Relaxed structures: amorphous Hf0.8Ba0.2O1.1N0.47 on GaN

The learned potential PET-MAD made the insulator by melting and quenching. DFT then relaxed each cell, the stacks only partly.

A periodic stack with two interfaces, and hydrogen caps where the channel is cut (Ba8Ga120H18Hf33N142O50), relaxed in r2SCAN:
371
Lattice="9.5674 5.5237 0 -9.5674 5.5237 0 0 0 46.3403" pbc="T T T"
Ga -1.612 2.773 -0.004
Ga 6.371 5.536 -0.002
Ga -1.59 8.264 0.018
Ga 0.008 11.04 0.005
Ga 3.18 5.531 0.123
Ga 1.569 8.289 0.21
N -3.194 1.857 0.642
N 0.022 1.857 0.566
N 3.185 1.86 0.623
N -4.814 4.622 0.636
N -1.629 4.602 0.64
N -3.205 7.368 0.628
N -7.973 4.637 0.67
N 1.584 4.602 0.665
N 4.782 4.615 0.665
N -0.024 7.339 0.704
N 3.198 7.378 0.692
N -1.578 10.121 0.652
Ga -3.19 1.844 2.584
Ga 0.005 1.847 2.56
Ga 3.189 1.847 2.57
Ga -7.97 4.621 2.613
Ga -4.786 4.608 2.576
Ga -1.605 4.604 2.58
Ga 1.587 4.599 2.601
Ga 4.789 4.598 2.6
Ga -3.194 7.363 2.573
Ga -0.013 7.355 2.625
Ga 3.201 7.367 2.624
Ga -1.592 10.124 2.589
N 0 0 3.237
N -4.784 2.762 3.237
N -1.595 2.762 3.237
N 1.595 2.762 3.237
N 4.784 2.762 3.237
N -6.378 5.524 3.237
N -3.189 5.524 3.237
N 0 5.524 3.237
N 3.189 5.524 3.237
N 6.378 5.524 3.237
N -1.595 8.286 3.237
N 1.595 8.286 3.237
Ga 0 0 5.194
Ga -4.784 2.762 5.194
Ga -1.595 2.762 5.194
Ga 1.595 2.762 5.194
Ga 4.784 2.762 5.194
Ga -6.378 5.524 5.194
Ga -3.189 5.524 5.194
Ga 0 5.524 5.194
Ga 3.189 5.524 5.194
Ga 6.378 5.524 5.194
Ga -1.595 8.286 5.194
Ga 1.595 8.286 5.194
N -3.189 1.841 5.835
N 0 1.841 5.835
N 3.189 1.841 5.835
N -7.973 4.603 5.835
N -4.784 4.603 5.835
N -1.595 4.603 5.835
N 1.595 4.603 5.835
N 4.784 4.603 5.835
N 7.973 4.603 5.835
N -3.189 7.365 5.835
N 0 7.365 5.835
N 3.189 7.365 5.835
Ga -3.189 1.841 7.792
Ga 0 1.841 7.792
Ga 3.189 1.841 7.792
Ga -7.973 4.603 7.792
Ga -4.784 4.603 7.792
Ga -1.595 4.603 7.792
Ga 1.595 4.603 7.792
Ga 4.784 4.603 7.792
Ga 7.973 4.603 7.792
Ga -3.189 7.365 7.792
Ga 0 7.365 7.792
Ga 3.189 7.365 7.792
N 0 0 8.432
N -4.784 2.762 8.432
N -1.595 2.762 8.432
N 1.595 2.762 8.432
N 4.784 2.762 8.432
N -6.378 5.524 8.432
N -3.189 5.524 8.432
N 0 5.524 8.432
N 3.189 5.524 8.432
N 6.378 5.524 8.432
N -1.595 8.286 8.432
N 1.595 8.286 8.432
Ga 0 0 10.389
Ga -4.784 2.762 10.389
Ga -1.595 2.762 10.389
Ga 1.595 2.762 10.389
Ga 4.784 2.762 10.389
Ga -6.378 5.524 10.389
Ga -3.189 5.524 10.389
Ga 0 5.524 10.389
Ga 3.189 5.524 10.389
Ga 6.378 5.524 10.389
Ga -1.595 8.286 10.389
Ga 1.595 8.286 10.389
N -3.189 1.841 11.029
N 0 1.841 11.029
N 3.189 1.841 11.029
N -7.973 4.603 11.029
N -4.784 4.603 11.029
N -1.595 4.603 11.029
N 1.595 4.603 11.029
N 4.784 4.603 11.029
N 7.973 4.603 11.029
N -3.189 7.365 11.029
N 0 7.365 11.029
N 3.189 7.365 11.029
H -3.189 1.841 12.049
H 0 1.841 12.049
H 3.189 1.841 12.049
H -7.973 4.603 12.049
H -1.595 4.603 12.049
H 4.784 4.603 12.049
H -3.189 7.365 12.049
H 0 7.365 12.049
H 3.189 7.365 12.049
H -3.189 1.841 16.009
H 0 1.841 16.009
H 3.189 1.841 16.009
H -7.973 4.603 16.009
H -1.595 4.603 16.009
H 4.784 4.603 16.009
H -3.189 7.365 16.009
H 0 7.365 16.009
H 3.189 7.365 16.009
N -3.189 1.841 17.029
N 0 1.841 17.029
N 3.189 1.841 17.029
N -7.973 4.603 17.029
N -4.784 4.603 17.029
N -1.595 4.603 17.029
N 1.595 4.603 17.029
N 4.784 4.603 17.029
N 7.973 4.603 17.029
N -3.189 7.365 17.029
N 0 7.365 17.029
N 3.189 7.365 17.029
Ga 0 0 17.669
Ga -4.784 2.762 17.669
Ga -1.595 2.762 17.669
Ga 1.595 2.762 17.669
Ga 4.784 2.762 17.669
Ga -6.378 5.524 17.669
Ga -3.189 5.524 17.669
Ga 0 5.524 17.669
Ga 3.189 5.524 17.669
Ga 6.378 5.524 17.669
Ga -1.595 8.286 17.669
Ga 1.595 8.286 17.669
N 0 0 19.626
N -4.784 2.762 19.626
N -1.595 2.762 19.626
N 1.595 2.762 19.626
N 4.784 2.762 19.626
N -6.378 5.524 19.626
N -3.189 5.524 19.626
N 0 5.524 19.626
N 3.189 5.524 19.626
N 6.378 5.524 19.626
N -1.595 8.286 19.626
N 1.595 8.286 19.626
Ga -3.189 1.841 20.266
Ga 0 1.841 20.266
Ga 3.189 1.841 20.266
Ga -7.973 4.603 20.266
Ga -4.784 4.603 20.266
Ga -1.595 4.603 20.266
Ga 1.595 4.603 20.266
Ga 4.784 4.603 20.266
Ga 7.973 4.603 20.266
Ga -3.189 7.365 20.266
Ga 0 7.365 20.266
Ga 3.189 7.365 20.266
N -3.189 1.841 22.223
N 0 1.841 22.223
N 3.189 1.841 22.223
N -7.973 4.603 22.223
N -4.784 4.603 22.223
N -1.595 4.603 22.223
N 1.595 4.603 22.223
N 4.784 4.603 22.223
N 7.973 4.603 22.223
N -3.189 7.365 22.223
N 0 7.365 22.223
N 3.189 7.365 22.223
Ga 0 0 22.863
Ga -4.784 2.762 22.863
Ga -1.595 2.762 22.863
Ga 1.595 2.762 22.863
Ga 4.784 2.762 22.863
Ga -6.378 5.524 22.863
Ga -3.189 5.524 22.863
Ga 0 5.524 22.863
Ga 3.189 5.524 22.863
Ga 6.378 5.524 22.863
Ga -1.595 8.286 22.863
Ga 1.595 8.286 22.863
N 0 0 24.82
N -4.784 2.762 24.82
N -1.595 2.762 24.82
N 1.595 2.762 24.82
N 4.784 2.762 24.82
N -6.378 5.524 24.82
N -3.189 5.524 24.82
N 0 5.524 24.82
N 3.189 5.524 24.82
N 6.378 5.524 24.82
N -1.595 8.286 24.82
N 1.595 8.286 24.82
Ga 0.009 1.834 25.45
Ga -1.594 4.606 25.429
Ga 3.193 1.843 25.456
Ga -4.788 4.601 25.47
Ga 1.61 4.603 25.469
Ga 4.777 4.605 25.473
Ga -3.188 7.374 25.454
Ga 0.003 7.377 25.466
Ga 3.186 7.362 25.477
Ga 6.372 7.364 25.454
Ga -1.589 10.128 25.467
Ga 1.592 10.123 25.475
N -3.194 1.85 27.419
N 0.016 1.832 27.385
N -4.782 4.601 27.441
N -1.587 4.608 27.381
N 1.634 4.618 27.418
N 4.783 4.624 27.424
N 7.989 4.613 27.409
N -6.362 7.369 27.386
N -3.176 7.381 27.385
N 0.019 7.387 27.427
N 3.191 7.378 27.429
N 1.601 10.112 27.429
Ga -1.568 2.757 27.92
Ga 0.024 5.531 27.938
Ga 1.613 2.755 28.049
Ga -6.384 5.541 28.034
Ga -3.188 5.549 27.982
Ga 6.393 5.514 27.993
Ga 4.793 2.769 28.051
Ga -9.552 5.524 28.111
Ga -1.595 8.302 28.093
Ga 1.619 8.284 28.082
Ga 4.764 8.289 28.086
Ga 3.216 5.565 28.162
O -1.596 2.794 29.84
O -0.004 5.506 29.824
O -3.007 5.606 29.829
N 1.584 2.734 29.925
O -6.511 5.612 29.876
O 6.424 5.566 29.908
O 4.809 8.09 29.931
N -4.732 8.284 29.942
N -9.52 5.538 29.994
N -1.561 8.342 29.974
O 1.653 8.257 30.026
N 3.248 5.618 30.068
Hf -3.191 1.89 30.918
Hf -1.564 4.665 30.916
Hf 1.725 4.537 30.967
Hf 0.139 1.771 31.1
Hf 4.773 4.538 31.11
Hf -6.275 7.317 31.07
Hf -3.199 7.383 31.086
Hf -0.018 7.469 31.133
Hf -7.873 4.603 31.165
Hf -1.51 10.092 31.196
Hf 3.182 7.321 31.709
O -1.596 1.026 32.017
O -3.011 3.652 32.035
O -0.06 3.728 31.999
O 1.381 6.295 32.019
O -1.552 6.35 31.979
N 3.193 3.694 32.136
O -6.237 3.778 32.099
N -7.91 6.435 32.233
O 5.083 6.5 32.19
N -3.181 9.18 32.2
N 0.062 9.201 32.157
N -4.743 6.651 32.384
Hf -4.349 4.717 33.148
O 3.084 6.961 33.657
Hf -4.204 8.454 34.017
Hf -7.231 6.64 34.242
Ba -1.346 3.297 34.391
O -3.037 5.297 34.356
O -4.862 3.323 34.536
Hf 4.955 6.661 34.491
O 4.635 4.7 34.555
Ba 2.011 4.822 34.638
O 0.998 2.191 35.04
O 6.863 6.785 34.999
O -5.621 7.425 35.033
Ba -0.998 10.254 35.075
O -2.724 8.383 35.212
O -7.399 5.004 35.313
Hf -6.168 3.565 36.121
O 4.185 6.967 36.358
O -0.915 4.531 36.616
Ba -3.032 6.281 36.725
O 1.948 4.938 37.242
O 1.986 8.144 37.22
N -5.011 4.396 37.466
O 8.824 5.529 37.459
Ba -2.949 2.11 37.571
Ba 1.372 1.154 37.689
Hf 2.883 6.591 37.963
Hf 0.115 4.841 38.213
O -1.224 6.172 38.934
O -0.268 3.146 39.184
O 4.371 7.008 39.254
Hf -5.082 4.829 39.425
O 1.439 6.228 39.396
Ba -1.407 9.722 39.402
N -4.074 6.599 39.481
O 5.436 4.312 39.627
O -6.948 5.426 39.633
O -3.059 4.016 39.802
O 7.123 6.597 39.862
Hf -2.329 5.894 40.534
Hf -4.603 8.177 40.646
Hf -1.635 2.741 40.687
Hf 5.246 6.078 40.803
Hf 1.405 6.4 41.338
O -0.64 6.887 41.682
Ba -7.802 5.805 41.911
O -3.236 7.388 41.947
O 3.507 2.189 41.952
N 1.467 4.489 42.029
O -4.816 4.839 41.996
N 3.448 6.386 41.971
O -3.118 1.887 42.127
O -0.307 1.968 42.06
O 5.059 4.341 42.068
N -1.738 4.453 42.096
O 1.565 8.382 42.227
N -1.399 10.088 42.279
Hf 3.211 4.249 43.11
Hf -3.588 3.725 43.153
Hf 0.12 3.685 43.322
Hf 7.948 6.335 43.381
Hf 0.005 9.072 43.438
Hf 6.466 3.734 43.474
Hf -1.573 6.241 43.473
Hf -4.979 6.538 43.476
Hf 3.069 7.498 43.681
N -3.349 5.501 44.35
O -1.571 2.671 44.443
N -4.877 2.821 44.426
N 4.76 2.865 44.383
O 1.734 3.064 44.39
N -1.529 8.131 44.418
O 0.028 10.915 44.428
N -0.158 5.372 44.477
N 6.539 5.433 44.488
O -6.431 5.736 44.451
O 3.104 5.664 44.592
O 1.498 8.311 44.723
Ga -4.786 2.784 46.312
Ga 1.637 2.797 46.274
Ga 4.776 2.794 46.291
Ga -6.401 5.54 46.31
Ga -3.224 5.521 46.297
Ga -0.007 5.516 46.334

A periodic stack with two interfaces, and hydrogen caps where the channel is cut (Ba8Ga120H18Hf33N142O50), relaxed in r2SCAN:
371
Lattice="9.5674 5.5237 0 -9.5674 5.5237 0 0 0 47.5236" pbc="T T T"
Ga -1.48 2.745 0.038
Ga -3.138 5.441 0.078
Ga 3.339 5.67 0.055
Ga 4.79 8.037 0.061
Ga -6.402 5.488 0.387
N 7.884 4.635 0.488
N 1.672 4.66 0.548
N -4.792 4.496 0.563
N -3.154 7.302 0.627
N -0.052 7.362 0.587
N 1.54 10.091 0.57
N 0.105 1.822 0.662
N -3.072 1.881 0.724
N 4.784 4.501 0.688
N -1.53 4.584 0.672
N -6.336 7.34 0.663
N 3.082 7.443 0.774
Ga 1.603 4.621 2.542
Ga 7.949 4.607 2.496
Ga -0.013 7.364 2.538
Ga -3.163 1.839 2.625
Ga 0.013 1.833 2.581
Ga 3.196 1.87 2.627
Ga -4.765 4.574 2.613
Ga -1.574 4.597 2.599
Ga 4.789 4.59 2.602
Ga -3.175 7.371 2.568
Ga 1.554 10.1 2.587
Ga 3.166 7.376 2.651
N 0 0 3.237
N -4.784 2.762 3.237
N -1.595 2.762 3.237
N 1.595 2.762 3.237
N 4.784 2.762 3.237
N -6.378 5.524 3.237
N -3.189 5.524 3.237
N 0 5.524 3.237
N 3.189 5.524 3.237
N 6.378 5.524 3.237
N -1.595 8.286 3.237
N 1.595 8.286 3.237
Ga 0 0 5.194
Ga -4.784 2.762 5.194
Ga -1.595 2.762 5.194
Ga 1.595 2.762 5.194
Ga 4.784 2.762 5.194
Ga -6.378 5.524 5.194
Ga -3.189 5.524 5.194
Ga 0 5.524 5.194
Ga 3.189 5.524 5.194
Ga 6.378 5.524 5.194
Ga -1.595 8.286 5.194
Ga 1.595 8.286 5.194
N -3.189 1.841 5.835
N 0 1.841 5.835
N 3.189 1.841 5.835
N -7.973 4.603 5.835
N -4.784 4.603 5.835
N -1.595 4.603 5.835
N 1.595 4.603 5.835
N 4.784 4.603 5.835
N 7.973 4.603 5.835
N -3.189 7.365 5.835
N 0 7.365 5.835
N 3.189 7.365 5.835
Ga -3.189 1.841 7.791
Ga 0 1.841 7.791
Ga 3.189 1.841 7.791
Ga -7.973 4.603 7.791
Ga -4.784 4.603 7.791
Ga -1.595 4.603 7.791
Ga 1.595 4.603 7.791
Ga 4.784 4.603 7.791
Ga 7.973 4.603 7.791
Ga -3.189 7.365 7.791
Ga 0 7.365 7.791
Ga 3.189 7.365 7.791
N 0 0 8.432
N -4.784 2.762 8.432
N -1.595 2.762 8.432
N 1.595 2.762 8.432
N 4.784 2.762 8.432
N -6.378 5.524 8.432
N -3.189 5.524 8.432
N 0 5.524 8.432
N 3.189 5.524 8.432
N 6.378 5.524 8.432
N -1.595 8.286 8.432
N 1.595 8.286 8.432
Ga 0 0 10.389
Ga -4.784 2.762 10.389
Ga -1.595 2.762 10.389
Ga 1.595 2.762 10.389
Ga 4.784 2.762 10.389
Ga -6.378 5.524 10.389
Ga -3.189 5.524 10.389
Ga 0 5.524 10.389
Ga 3.189 5.524 10.389
Ga 6.378 5.524 10.389
Ga -1.595 8.286 10.389
Ga 1.595 8.286 10.389
N -3.189 1.841 11.029
N 0 1.841 11.029
N 3.189 1.841 11.029
N -7.973 4.603 11.029
N -4.784 4.603 11.029
N -1.595 4.603 11.029
N 1.595 4.603 11.029
N 4.784 4.603 11.029
N 7.973 4.603 11.029
N -3.189 7.365 11.029
N 0 7.365 11.029
N 3.189 7.365 11.029
H -3.189 1.841 12.049
H 0 1.841 12.049
H 3.189 1.841 12.049
H -7.973 4.603 12.049
H -1.595 4.603 12.049
H 4.784 4.603 12.049
H -3.189 7.365 12.049
H 0 7.365 12.049
H 3.189 7.365 12.049
H -3.189 1.841 16.009
H 0 1.841 16.009
H 3.189 1.841 16.009
H -7.973 4.603 16.009
H -1.595 4.603 16.009
H 4.784 4.603 16.009
H -3.189 7.365 16.009
H 0 7.365 16.009
H 3.189 7.365 16.009
N -3.189 1.841 17.029
N 0 1.841 17.029
N 3.189 1.841 17.029
N -7.973 4.603 17.029
N -4.784 4.603 17.029
N -1.595 4.603 17.029
N 1.595 4.603 17.029
N 4.784 4.603 17.029
N 7.973 4.603 17.029
N -3.189 7.365 17.029
N 0 7.365 17.029
N 3.189 7.365 17.029
Ga 0 0 17.669
Ga -4.784 2.762 17.669
Ga -1.595 2.762 17.669
Ga 1.595 2.762 17.669
Ga 4.784 2.762 17.669
Ga -6.378 5.524 17.669
Ga -3.189 5.524 17.669
Ga 0 5.524 17.669
Ga 3.189 5.524 17.669
Ga 6.378 5.524 17.669
Ga -1.595 8.286 17.669
Ga 1.595 8.286 17.669
N 0 0 19.626
N -4.784 2.762 19.626
N -1.595 2.762 19.626
N 1.595 2.762 19.626
N 4.784 2.762 19.626
N -6.378 5.524 19.626
N -3.189 5.524 19.626
N 0 5.524 19.626
N 3.189 5.524 19.626
N 6.378 5.524 19.626
N -1.595 8.286 19.626
N 1.595 8.286 19.626
Ga -3.189 1.841 20.266
Ga 0 1.841 20.266
Ga 3.189 1.841 20.266
Ga -7.973 4.603 20.266
Ga -4.784 4.603 20.266
Ga -1.595 4.603 20.266
Ga 1.595 4.603 20.266
Ga 4.784 4.603 20.266
Ga 7.973 4.603 20.266
Ga -3.189 7.365 20.266
Ga 0 7.365 20.266
Ga 3.189 7.365 20.266
N -3.189 1.841 22.223
N 0 1.841 22.223
N 3.189 1.841 22.223
N -7.973 4.603 22.223
N -4.784 4.603 22.223
N -1.595 4.603 22.223
N 1.595 4.603 22.223
N 4.784 4.603 22.223
N 7.973 4.603 22.223
N -3.189 7.365 22.223
N 0 7.365 22.223
N 3.189 7.365 22.223
Ga 0 0 22.863
Ga -4.784 2.762 22.863
Ga -1.595 2.762 22.863
Ga 1.595 2.762 22.863
Ga 4.784 2.762 22.863
Ga -6.378 5.524 22.863
Ga -3.189 5.524 22.863
Ga 0 5.524 22.863
Ga 3.189 5.524 22.863
Ga 6.378 5.524 22.863
Ga -1.595 8.286 22.863
Ga 1.595 8.286 22.863
N 0 0 24.82
N -4.784 2.762 24.82
N -1.595 2.762 24.82
N 1.595 2.762 24.82
N 4.784 2.762 24.82
N -6.378 5.524 24.82
N -3.189 5.524 24.82
N 0 5.524 24.82
N 3.189 5.524 24.82
N 6.378 5.524 24.82
N -1.595 8.286 24.82
N 1.595 8.286 24.82
Ga -6.402 7.347 25.413
Ga -3.167 7.348 25.421
Ga -3.193 1.845 25.505
Ga -0.005 1.849 25.457
Ga -7.968 4.605 25.457
Ga -4.78 4.6 25.505
Ga -1.601 4.602 25.513
Ga 1.596 4.615 25.477
Ga 4.783 4.644 25.458
Ga 7.963 4.612 25.468
Ga 0.002 7.361 25.459
Ga 3.194 7.365 25.491
N 3.18 1.84 27.364
N 0.004 1.864 27.393
N -7.968 4.629 27.388
N 1.592 4.636 27.407
N 7.941 4.639 27.421
N -3.184 7.38 27.38
N -0.025 7.37 27.394
N 3.192 7.357 27.43
N -4.775 4.604 27.453
N -1.632 4.607 27.482
N 4.787 4.639 27.469
N 6.362 7.361 27.469
Ga 4.771 2.771 27.634
Ga -0.006 0.018 27.951
Ga 1.597 2.813 28.014
Ga -1.601 8.304 28.015
Ga 1.584 8.299 27.993
Ga -1.591 2.751 28.106
Ga -6.352 5.537 28.126
Ga -0.023 5.523 28.074
Ga 4.773 8.289 28.116
Ga 3.157 5.52 28.209
Ga 6.382 5.549 28.194
Ga -3.224 5.56 28.204
O 1.731 2.704 29.814
O -1.669 8.508 29.843
O -1.544 2.508 29.917
O 9.521 5.543 29.865
O 0.06 5.587 29.903
N 1.527 8.314 29.898
N -6.455 5.526 29.991
O -3.314 5.953 29.957
O 4.65 8.247 30.008
N 3.193 5.556 30.09
O 6.315 5.615 30.098
Hf 1.479 1.065 30.762
Hf 1.499 6.489 30.897
Hf 3.07 9.246 30.924
Hf -0.219 9.124 30.985
Hf 4.668 6.417 31.232
Ba -3.895 8.086 31.17
Hf -1.641 1.091 31.309
Ba -1.956 4.571 31.539
O -7.97 4.616 32.044
O 3.029 7.439 32.03
O 0.112 7.565 32.176
N 0.159 1.517 32.284
O -3.185 1.915 32.3
O -1.18 10.288 32.319
O 4.703 5.589 33.116
O -2.798 7.886 33.35
Hf -9.092 5.446 33.553
N -0.595 5.393 33.742
Hf -1.071 7.423 34.048
O -3.641 4.898 34.22
Hf 5.379 7.249 34.294
Ba 2.121 5.512 34.507
O -6.979 5.836 34.525
N 3.797 8.445 34.716
O -0.113 9.214 34.726
O -2.503 2.467 35.139
O 0.108 0.915 35.212
Hf -1.745 4.673 35.168
Hf -5.301 4.78 35.208
O 2.69 3.336 35.632
Ba 5.527 3.68 35.577
O 4.702 6.278 35.937
N -1.744 6.629 35.913
Hf 2.034 1.542 36.063
O -0.471 3.678 36.421
Hf -0.04 10.01 36.633
Hf -1.292 1.802 36.695
O 7.613 5.341 36.699
Hf 3.539 7.836 36.813
O -4.699 4.007 36.956
O 1.923 6.657 37.084
N 1.891 9.392 37.328
N -6.194 6.593 37.526
N 0.516 0.911 37.644
Hf -1.931 6.965 37.883
Ba 1.526 4.276 38.043
O -3.413 8.284 37.98
O -0.678 8.676 38.007
O -2.369 2.342 38.291
O -3.284 5.657 38.615
Hf 1.131 7.8 38.719
O 4.224 7.754 38.739
Hf -3.771 3.672 38.776
Hf -7.624 5.531 38.795
Ba 6.506 5.274 39.134
Hf -4.926 7.375 39.061
O -0.427 6.425 39.22
N 4.025 3.786 39.452
N 2.07 6.458 40.144
N 1.724 9.275 40.087
O -6.476 6.437 40.273
N -4.427 3.777 40.709
N 1.154 3.906 40.741
O 0.484 0.674 40.761
Hf 3.428 8.076 40.821
O -1.515 4.389 40.938
Hf 3.125 4.73 40.918
O -2.177 1.455 41.024
O -4.077 6.857 40.998
Hf 0.223 5.651 41.096
Hf -0.381 2.498 41.196
Hf -3.249 5.036 41.832
O 4.401 6.398 41.794
Hf 1.211 10.169 41.879
Hf -5.87 7.014 42.092
O 3.571 3.385 42.436
O 2.805 9.057 42.492
Hf 6.226 7.037 42.565
O 1.09 6.225 42.847
O -0.16 9.188 42.973
N -0.348 2.755 43.173
O -7.553 6.233 43.156
N -1.739 6.039 43.346
N -3.287 3.444 43.382
O -4.632 6.079 43.391
N 6.637 5.444 43.733
Hf -1.553 4.05 44.299
Hf 0.097 7.029 44.347
Hf -1.329 9.997 44.4
Hf 0.735 1.708 44.544
Ba 4.07 4.722 44.493
Ba -5.67 3.884 44.628
Hf -3.181 6.873 44.653
N -1.622 8.188 45.395
N -0.027 0.079 45.489
O -0.107 5.465 45.582
O 1.516 7.935 45.574
O 1.926 2.739 45.684
O -4.553 8.067 45.659
O -1.111 2.772 45.778
O -3.115 5.253 45.752
N 4.696 6.533 46.31
Ga -1.62 8.282 47.341
Ga -0.043 0.03 47.367
Ga 0.017 5.515 47.437
Ga 6.188 5.647 47.437
Ga 1.537 8.222 47.407
Ga 1.662 2.789 47.499
Ga -4.731 8.218 47.486
